Relaxed structures: P-4m2 InGaP2(100) [zincblende (110)] on I4/mmm Na2HgO2(110)

4 cells of InGaP2(100) on 3 of Na2HgO2(110), with [011] along [1-1-1]; the film is strained by +2.6% and +1.3% in the plane and −0.9% along its normal. The learned potential PET-MAD placed the film on the substrate, for up to three pairs of terminations. DFT then relaxed up to 6 Å on each side of the interface, with the rest of the substrate held and the rest of the film rigid, and the same atoms of each slab alone.

The interface (24 Ga, 24 Hg, 24 In, 48 Na, 48 O and 48 P atoms), relaxed in r2SCAN+rVV10:
216
Lattice="2.3681 6.656 0 -11.8405 6.656 0 0 0 56" pbc="T T F"
O -2.369 1.974 7.329
O -4.735 4.679 7.332
O 0.002 4.679 7.332
Hg -9.465 6.654 7.268
Hg -4.729 6.654 7.268
Hg 0.007 6.654 7.268
O -9.473 8.63 7.329
O -4.737 8.63 7.329
O -7.103 11.335 7.332
Na 0 2.398 7.382
Na -7.102 4.255 7.386
Na -2.365 4.255 7.386
Na -7.104 9.054 7.382
Na -2.368 9.054 7.382
Na -9.47 10.911 7.386
O -0.001 1.984 9.736
Na -2.369 2.349 9.737
Na -4.735 4.306 9.736
Na 0.001 4.306 9.736
O -7.104 4.67 9.741
O -2.367 4.67 9.741
Hg -11.837 6.655 9.734
Hg -7.101 6.655 9.734
Hg -2.365 6.655 9.734
O -7.106 8.64 9.736
O -2.369 8.64 9.736
Na -9.473 9.005 9.737
Na -4.737 9.005 9.737
Na -7.103 10.962 9.736
O -9.472 11.326 9.741
O -2.368 1.995 12.112
Na 0 2.365 12.112
Na -7.104 4.291 12.112
Na -2.368 4.291 12.112
O -4.736 4.661 12.112
O 0 4.661 12.112
Hg -9.472 6.656 12.112
Hg -4.736 6.656 12.112
Hg 0 6.656 12.112
O -9.472 8.651 12.112
O -4.736 8.651 12.112
Na -7.104 9.021 12.112
Na -2.368 9.021 12.112
Na -9.472 10.947 12.112
O -7.104 11.317 12.112
Hg 0 0 14.48
O 0 1.995 14.48
Na -2.368 2.365 14.48
Na -4.736 4.291 14.48
Na 0 4.291 14.48
O -7.104 4.661 14.48
O -2.368 4.661 14.48
Hg -7.104 6.656 14.48
Hg -2.368 6.656 14.48
O -7.104 8.651 14.48
O -2.368 8.651 14.48
Na -9.472 9.021 14.48
Na -4.736 9.021 14.48
Na -7.104 10.947 14.48
O -9.472 11.317 14.48
O -2.368 1.995 16.849
Na 0 2.365 16.849
Na -7.104 4.291 16.849
Na -2.368 4.291 16.849
O -4.736 4.661 16.849
O 0 4.661 16.849
Hg -9.472 6.656 16.849
Hg -4.736 6.656 16.849
Hg 0 6.656 16.849
O -9.472 8.651 16.849
O -4.736 8.651 16.849
Na -7.104 9.021 16.849
Na -2.368 9.021 16.849
Na -9.472 10.947 16.849
O -7.104 11.317 16.849
Hg 0 0 19.217
O 0 1.995 19.217
Na -2.368 2.365 19.217
Na -4.736 4.291 19.217
Na 0 4.291 19.217
O -7.104 4.661 19.217
O -2.368 4.661 19.217
Hg -7.104 6.656 19.217
Hg -2.368 6.656 19.217
O -7.104 8.651 19.217
O -2.368 8.651 19.217
Na -9.472 9.021 19.217
Na -4.736 9.021 19.217
Na -7.104 10.947 19.217
O -9.472 11.317 19.217
Na -7.2 4.339 21.459
Na -2.328 4.299 21.535
O -4.877 8.634 21.502
Na -2.397 9.002 21.456
O -7.239 11.412 21.477
O -4.592 4.669 21.592
Hg -4.731 6.654 21.585
Na -7.12 9.099 21.551
Na -9.503 11.026 21.612
O -2.271 1.997 21.682
Na 0.037 2.375 21.699
Hg -9.494 6.692 21.829
Hg 0.015 6.674 21.833
O -0.036 4.687 21.908
O -9.428 8.697 21.984
O -2.548 8.41 23.538
O -7.104 4.771 23.574
Na -4.664 9.107 23.767
Na -4.939 4.169 23.874
Na -2.823 2.272 24.041
Hg -6.854 6.665 24.097
Na -8.769 9.399 24.158
Hg -2.722 6.634 24.393
O -6.579 8.58 24.741
Na -0.64 4.104 24.794
Hg -11.63 6.814 24.795
O -8.47 11.622 24.876
O -0.859 1.853 24.987
O -2.994 4.714 24.963
Na -6.308 11.055 25.161
P -1.878 8.733 26.735
P -6.459 5.502 26.807
P 0.478 5.533 26.844
P -9.144 8.649 26.791
In -4.054 4.583 26.921
In -6.709 8.025 26.948
In -1.817 1.401 26.973
In -9.075 11.167 26.982
P -9.878 5.602 28.695
P -5.137 9.026 28.68
P -0.417 2.377 28.81
Ga -7.576 4.782 28.77
Ga -0.519 4.796 28.834
P -2.757 5.674 28.778
Ga -10.065 8.026 28.83
Ga -2.875 8.09 28.753
In -4.106 4.759 30.74
In -6.443 8.102 30.705
In -8.809 11.387 30.728
In -1.757 1.435 30.758
P -6.54 5.541 30.769
P 0.592 5.536 30.789
P -8.91 8.825 30.755
P -1.83 8.857 30.758
P -0.424 2.333 32.723
Ga -7.65 4.751 32.722
Ga -0.545 4.751 32.722
P -9.897 5.661 32.723
P -2.792 5.661 32.723
Ga -10.018 8.079 32.722
Ga -2.914 8.079 32.722
P -5.16 8.989 32.723
In -1.741 1.429 34.696
In -4.109 4.757 34.696
P -6.549 5.532 34.696
P 0.555 5.532 34.696
In -6.477 8.085 34.696
P -8.917 8.86 34.696
P -1.813 8.86 34.696
In -8.845 11.413 34.696
P -0.424 2.333 36.67
Ga -7.65 4.751 36.67
Ga -0.545 4.751 36.67
P -9.897 5.661 36.67
P -2.792 5.661 36.67
Ga -10.018 8.079 36.67
Ga -2.914 8.079 36.67
P -5.16 8.989 36.67
In -1.741 1.429 38.644
In -4.109 4.757 38.644
P -6.549 5.532 38.644
P 0.555 5.532 38.644
In -6.477 8.085 38.644
P -8.917 8.86 38.644
P -1.813 8.86 38.644
In -8.845 11.413 38.644
P -0.424 2.333 40.618
Ga -7.65 4.751 40.618
Ga -0.545 4.751 40.618
P -9.897 5.661 40.618
P -2.792 5.661 40.618
Ga -10.018 8.079 40.618
Ga -2.914 8.079 40.618
P -5.16 8.989 40.618
In -1.741 1.429 42.592
In -4.109 4.757 42.592
P -6.549 5.532 42.591
P 0.555 5.532 42.591
In -6.477 8.085 42.592
P -8.917 8.86 42.591
P -1.813 8.86 42.591
In -8.845 11.413 42.592
Ga -7.667 4.743 44.533
Ga -0.562 4.743 44.533
Ga -10.035 8.071 44.533
Ga -2.93 8.071 44.533
P -0.451 2.32 44.594
P -9.923 5.648 44.594
P -2.819 5.648 44.594
P -5.187 8.976 44.594
P -6.531 5.534 46.492
P 0.574 5.534 46.492
P -8.899 8.862 46.492
P -1.794 8.862 46.492
In -1.73 1.425 46.648
In -4.098 4.753 46.648
In -6.466 8.081 46.648
In -8.834 11.409 46.648
Ga -7.948 4.542 48.071
Ga -0.844 4.542 48.071
Ga -10.316 7.87 48.071
Ga -3.212 7.87 48.071
P -0.506 2.276 48.743
P -2.874 5.604 48.743
P -5.243 8.932 48.743
P -7.611 12.26 48.743

The strained slab of P-4m2 InGaP2(100) [zincblende (110)] alone (24 Ga, 24 In and 48 P atoms), relaxed in r2SCAN+rVV10:
96
Lattice="2.3681 6.656 0 -11.8405 6.656 0 0 0 35.84" pbc="T T F"
P -6.697 5.449 6.888
P 0.408 5.449 6.888
P -9.064 8.777 6.888
P -1.96 8.777 6.888
In -2.06 1.227 7.431
In -4.429 4.555 7.431
In -6.797 7.882 7.431
In -9.165 11.211 7.431
Ga -7.649 4.784 8.948
Ga -0.544 4.784 8.948
Ga -10.017 8.112 8.948
Ga -2.912 8.112 8.948
P -0.43 2.364 8.964
P -9.902 5.692 8.964
P -2.798 5.691 8.964
P -5.166 9.02 8.964
In -1.746 1.451 10.977
In -4.114 4.779 10.977
P -6.567 5.542 10.964
P 0.537 5.542 10.964
In -6.482 8.107 10.977
P -8.935 8.87 10.964
P -1.831 8.87 10.964
In -8.85 11.435 10.977
P -0.429 2.364 12.941
Ga -7.654 4.783 12.941
Ga -0.55 4.783 12.941
P -9.901 5.692 12.941
P -2.797 5.692 12.941
Ga -10.022 8.111 12.941
Ga -2.918 8.111 12.941
P -5.165 9.02 12.941
In -1.746 1.46 14.915
In -4.114 4.788 14.915
P -6.554 5.563 14.915
P 0.551 5.563 14.915
In -6.482 8.117 14.915
P -8.922 8.891 14.915
P -1.817 8.891 14.915
In -8.85 11.445 14.915
P -0.429 2.364 16.889
Ga -7.654 4.783 16.889
Ga -0.55 4.783 16.889
P -9.901 5.692 16.889
P -2.797 5.692 16.889
Ga -10.022 8.111 16.889
Ga -2.918 8.111 16.889
P -5.165 9.02 16.889
In -1.746 1.46 18.863
In -4.114 4.788 18.863
P -6.554 5.563 18.863
P 0.551 5.563 18.863
In -6.482 8.117 18.863
P -8.922 8.891 18.863
P -1.817 8.891 18.863
In -8.85 11.445 18.863
P -0.429 2.364 20.837
Ga -7.654 4.783 20.837
Ga -0.55 4.783 20.837
P -9.901 5.692 20.837
P -2.797 5.692 20.837
Ga -10.022 8.111 20.837
Ga -2.918 8.111 20.837
P -5.165 9.02 20.837
In -1.746 1.46 22.811
In -4.114 4.788 22.811
P -6.554 5.563 22.81
P 0.551 5.563 22.81
In -6.482 8.117 22.811
P -8.922 8.891 22.81
P -1.817 8.891 22.81
In -8.85 11.445 22.811
P -0.455 2.352 24.812
Ga -7.671 4.774 24.752
Ga -0.567 4.774 24.752
P -9.928 5.679 24.812
P -2.823 5.679 24.812
Ga -10.039 8.102 24.752
Ga -2.935 8.102 24.752
P -5.191 9.008 24.812
P -6.535 5.565 26.711
P 0.57 5.565 26.711
P -8.903 8.893 26.711
P -1.799 8.893 26.711
In -1.734 1.456 26.867
In -4.102 4.784 26.867
In -6.47 8.112 26.867
In -8.839 11.44 26.867
Ga -7.952 4.573 28.29
Ga -0.848 4.573 28.29
Ga -10.321 7.901 28.29
Ga -3.216 7.901 28.29
P -0.511 2.307 28.962
P -9.983 5.635 28.962
P -2.879 5.635 28.962
P -5.247 8.963 28.962

The interface (24 Ga, 24 Hg, 24 In, 48 Na, 48 O and 48 P atoms), relaxed in r2SCAN+rVV10:
216
Lattice="2.3681 6.656 0 -11.8405 6.656 0 0 0 56" pbc="T T F"
Hg -9.465 6.654 7.314
Hg -4.729 6.654 7.314
Hg 0.007 6.654 7.314
O -2.369 1.974 7.376
Na 0 2.398 7.428
Na -7.102 4.255 7.433
Na -2.365 4.255 7.433
O -4.735 4.679 7.378
O 0.002 4.679 7.378
O -9.473 8.63 7.376
O -4.737 8.63 7.376
Na -7.104 9.054 7.428
Na -2.368 9.054 7.428
Na -9.47 10.911 7.433
O -7.103 11.335 7.378
O -0.001 1.984 9.783
Na -2.369 2.349 9.783
Na -4.735 4.306 9.783
Na 0.001 4.306 9.783
O -7.104 4.67 9.787
O -2.367 4.67 9.787
Hg -11.837 6.655 9.78
Hg -7.101 6.655 9.78
Hg -2.365 6.655 9.78
O -7.106 8.64 9.783
O -2.369 8.64 9.783
Na -9.473 9.005 9.783
Na -4.737 9.005 9.783
Na -7.103 10.962 9.783
O -9.472 11.326 9.787
O -2.368 1.995 12.159
Na 0 2.365 12.159
Na -7.104 4.291 12.159
Na -2.368 4.291 12.159
O -4.736 4.661 12.159
O 0 4.661 12.159
Hg -9.472 6.656 12.159
Hg -4.736 6.656 12.159
Hg 0 6.656 12.159
O -9.472 8.651 12.159
O -4.736 8.651 12.159
Na -7.104 9.021 12.159
Na -2.368 9.021 12.159
Na -9.472 10.947 12.159
O -7.104 11.317 12.159
Hg 0 0 14.527
O 0 1.995 14.527
Na -2.368 2.365 14.527
Na -4.736 4.291 14.527
Na 0 4.291 14.527
O -7.104 4.661 14.527
O -2.368 4.661 14.527
Hg -7.104 6.656 14.527
Hg -2.368 6.656 14.527
O -7.104 8.651 14.527
O -2.368 8.651 14.527
Na -9.472 9.021 14.527
Na -4.736 9.021 14.527
Na -7.104 10.947 14.527
O -9.472 11.317 14.527
O -2.368 1.995 16.895
Na 0 2.365 16.895
Na -7.104 4.291 16.895
Na -2.368 4.291 16.895
O -4.736 4.661 16.895
O 0 4.661 16.895
Hg -9.472 6.656 16.895
Hg -4.736 6.656 16.895
Hg 0 6.656 16.895
O -9.472 8.651 16.895
O -4.736 8.651 16.895
Na -7.104 9.021 16.895
Na -2.368 9.021 16.895
Na -9.472 10.947 16.895
O -7.104 11.317 16.895
Hg 0 0 19.263
O 0 1.995 19.263
Na -2.368 2.365 19.263
Na -4.736 4.291 19.263
Na 0 4.291 19.263
O -7.104 4.661 19.263
O -2.368 4.661 19.263
Hg -7.104 6.656 19.263
Hg -2.368 6.656 19.263
O -7.104 8.651 19.263
O -2.368 8.651 19.263
Na -9.472 9.021 19.263
Na -4.736 9.021 19.263
Na -7.104 10.947 19.263
O -9.472 11.317 19.263
Na -0.016 2.358 21.546
Na -2.41 4.368 21.498
O -4.734 4.676 21.502
O -2.512 1.993 21.586
Na -7.06 9.018 21.605
Na -2.446 9.044 21.584
Na -9.435 10.923 21.554
Na -7.058 4.407 21.694
O 0.163 4.688 21.715
Hg 0.012 6.671 21.689
Hg -9.449 6.612 21.809
O -9.346 8.602 21.763
O -7.169 11.295 21.769
Hg -4.751 6.625 21.874
O -4.781 8.64 22.056
O -2.453 4.957 23.595
O -0.137 2.014 23.689
Na -2.241 2.664 23.777
O -6.572 5.095 23.831
Na -0.157 4.335 24.102
Na -9.792 8.833 24.067
Na -5.087 9.604 24.236
Hg -2.019 6.768 24.279
Na -4.503 4.354 24.368
Hg -7.174 6.83 24.533
Hg -0.378 0.315 24.669
O -1.417 8.57 25.082
O 1.738 5.077 25.334
O -7.838 8.614 25.309
Na -8.004 10.885 25.415
P -8.554 5.717 26.843
P -1.339 5.736 26.802
P -10.867 8.998 26.775
P -3.92 9.057 26.756
Ga -1.66 8.155 26.942
Ga 0.849 4.743 27.017
Ga -8.663 8.131 27.027
Ga -6.562 4.616 27.409
In -0.309 1.534 28.782
P -2.756 2.318 28.798
In -2.622 4.851 28.77
In -5.099 8.195 28.836
P -5.083 5.639 28.893
P 1.986 5.64 28.894
P -7.503 8.977 28.907
In -7.445 11.528 28.913
Ga 0.856 4.857 30.84
P -8.462 5.78 30.843
P -1.389 5.771 30.808
Ga -8.633 8.198 30.848
Ga -1.475 8.191 30.796
P -10.88 9.096 30.809
P -3.741 9.083 30.807
Ga -6.224 4.841 30.859
In -0.321 1.534 32.799
P -2.761 2.308 32.798
In -2.689 4.862 32.799
P -5.13 5.636 32.798
P 1.975 5.636 32.798
In -5.058 8.19 32.799
P -7.498 8.964 32.798
In -7.426 11.518 32.799
Ga -6.23 4.856 34.773
Ga 0.874 4.856 34.773
P -8.477 5.766 34.773
P -1.373 5.766 34.773
Ga -8.598 8.184 34.773
Ga -1.494 8.184 34.773
P -10.845 9.094 34.773
P -3.741 9.094 34.773
In -0.321 1.534 36.747
P -2.761 2.308 36.746
In -2.689 4.862 36.747
P -5.13 5.636 36.746
P 1.975 5.636 36.746
In -5.058 8.19 36.747
P -7.498 8.964 36.746
In -7.426 11.518 36.747
Ga -6.23 4.856 38.72
Ga 0.874 4.856 38.72
P -8.477 5.766 38.721
P -1.373 5.766 38.721
Ga -8.598 8.184 38.72
Ga -1.494 8.184 38.72
P -10.845 9.094 38.721
P -3.741 9.094 38.721
In -0.321 1.534 40.694
P -2.761 2.308 40.694
In -2.689 4.862 40.694
P -5.13 5.636 40.694
P 1.975 5.636 40.694
In -5.058 8.19 40.694
P -7.498 8.964 40.694
In -7.426 11.518 40.694
Ga -6.23 4.856 42.668
Ga 0.874 4.856 42.668
P -8.477 5.766 42.668
P -1.373 5.766 42.668
Ga -8.598 8.184 42.668
Ga -1.494 8.184 42.668
P -10.845 9.094 42.668
P -3.741 9.094 42.668
In -0.325 1.519 44.619
P -2.78 2.283 44.647
In -2.694 4.847 44.619
P -5.148 5.611 44.647
P 1.956 5.611 44.647
In -5.062 8.175 44.619
P -7.516 8.939 44.647
In -7.43 11.503 44.619
P -8.485 5.75 46.645
P -1.381 5.75 46.645
P -10.853 9.078 46.645
P -3.749 9.078 46.645
Ga -6.235 4.839 46.659
Ga 0.87 4.839 46.659
Ga -8.603 8.167 46.659
Ga -1.498 8.167 46.659
In -0.642 1.292 48.18
In -3.01 4.62 48.18
In -5.378 7.948 48.18
In -7.746 11.276 48.18
P -2.906 2.186 48.73
P -5.274 5.514 48.73
P 1.83 5.514 48.73
P -7.642 8.842 48.73

The strained slab of P-4m2 InGaP2(100) [zincblende (110)] alone (24 Ga, 24 In and 48 P atoms), relaxed in r2SCAN+rVV10:
96
Lattice="2.3681 6.656 0 -11.8405 6.656 0 0 0 35.84" pbc="T T F"
P -8.57 5.72 6.872
P -1.466 5.718 6.871
P -10.939 9.047 6.871
P -3.833 9.047 6.872
Ga -6.554 4.645 7.563
Ga 0.551 4.645 7.562
Ga -8.922 7.974 7.563
Ga -1.817 7.972 7.562
In -0.321 1.542 8.965
In -2.688 4.87 8.966
In -5.056 8.198 8.966
In -7.425 11.526 8.966
P -2.754 2.321 9.128
P -5.122 5.649 9.129
P 1.983 5.65 9.128
P -7.489 8.977 9.129
P -8.516 5.758 11.024
P -1.411 5.757 11.023
P -10.884 9.086 11.023
P -3.779 9.086 11.023
Ga -6.258 4.853 11.087
Ga 0.846 4.854 11.087
Ga -8.627 8.181 11.087
Ga -1.522 8.181 11.087
In -0.335 1.537 13.03
P -2.775 2.312 13.029
In -2.703 4.865 13.03
P -5.143 5.64 13.029
P 1.961 5.64 13.029
In -5.071 8.193 13.03
P -7.511 8.968 13.029
In -7.439 11.521 13.03
Ga -6.244 4.859 15.003
Ga 0.861 4.859 15.003
P -8.491 5.769 15.004
P -1.386 5.769 15.004
Ga -8.612 8.187 15.003
Ga -1.508 8.187 15.003
P -10.859 9.097 15.004
P -3.755 9.097 15.004
In -0.335 1.537 16.977
P -2.775 2.312 16.977
In -2.703 4.865 16.977
P -5.143 5.64 16.977
P 1.961 5.64 16.977
In -5.071 8.193 16.977
P -7.511 8.968 16.977
In -7.439 11.521 16.977
Ga -6.244 4.859 18.951
Ga 0.861 4.859 18.951
P -8.491 5.769 18.951
P -1.386 5.769 18.951
Ga -8.612 8.187 18.951
Ga -1.508 8.187 18.951
P -10.859 9.097 18.951
P -3.755 9.097 18.951
In -0.335 1.537 20.925
P -2.775 2.312 20.925
In -2.703 4.865 20.925
P -5.143 5.64 20.925
P 1.961 5.64 20.925
In -5.071 8.193 20.925
P -7.511 8.968 20.925
In -7.439 11.521 20.925
Ga -6.244 4.859 22.899
Ga 0.861 4.859 22.899
P -8.491 5.769 22.899
P -1.386 5.769 22.899
Ga -8.612 8.187 22.899
Ga -1.508 8.187 22.899
P -10.859 9.097 22.899
P -3.755 9.097 22.899
In -0.339 1.522 24.85
In -2.707 4.851 24.85
In -5.075 8.178 24.85
In -7.444 11.507 24.85
P -2.794 2.286 24.878
P -5.162 5.614 24.878
P 1.943 5.614 24.878
P -7.53 8.942 24.878
Ga -6.248 4.842 26.89
Ga 0.856 4.842 26.89
P -8.499 5.753 26.875
P -1.395 5.753 26.875
Ga -8.616 8.17 26.89
Ga -1.512 8.17 26.89
P -10.867 9.081 26.875
P -3.763 9.081 26.875
In -0.656 1.295 28.411
In -3.024 4.623 28.411
In -5.392 7.951 28.411
In -7.76 11.279 28.411
P -2.92 2.189 28.961
P -5.288 5.517 28.961
P 1.816 5.517 28.961
P -7.656 8.845 28.961
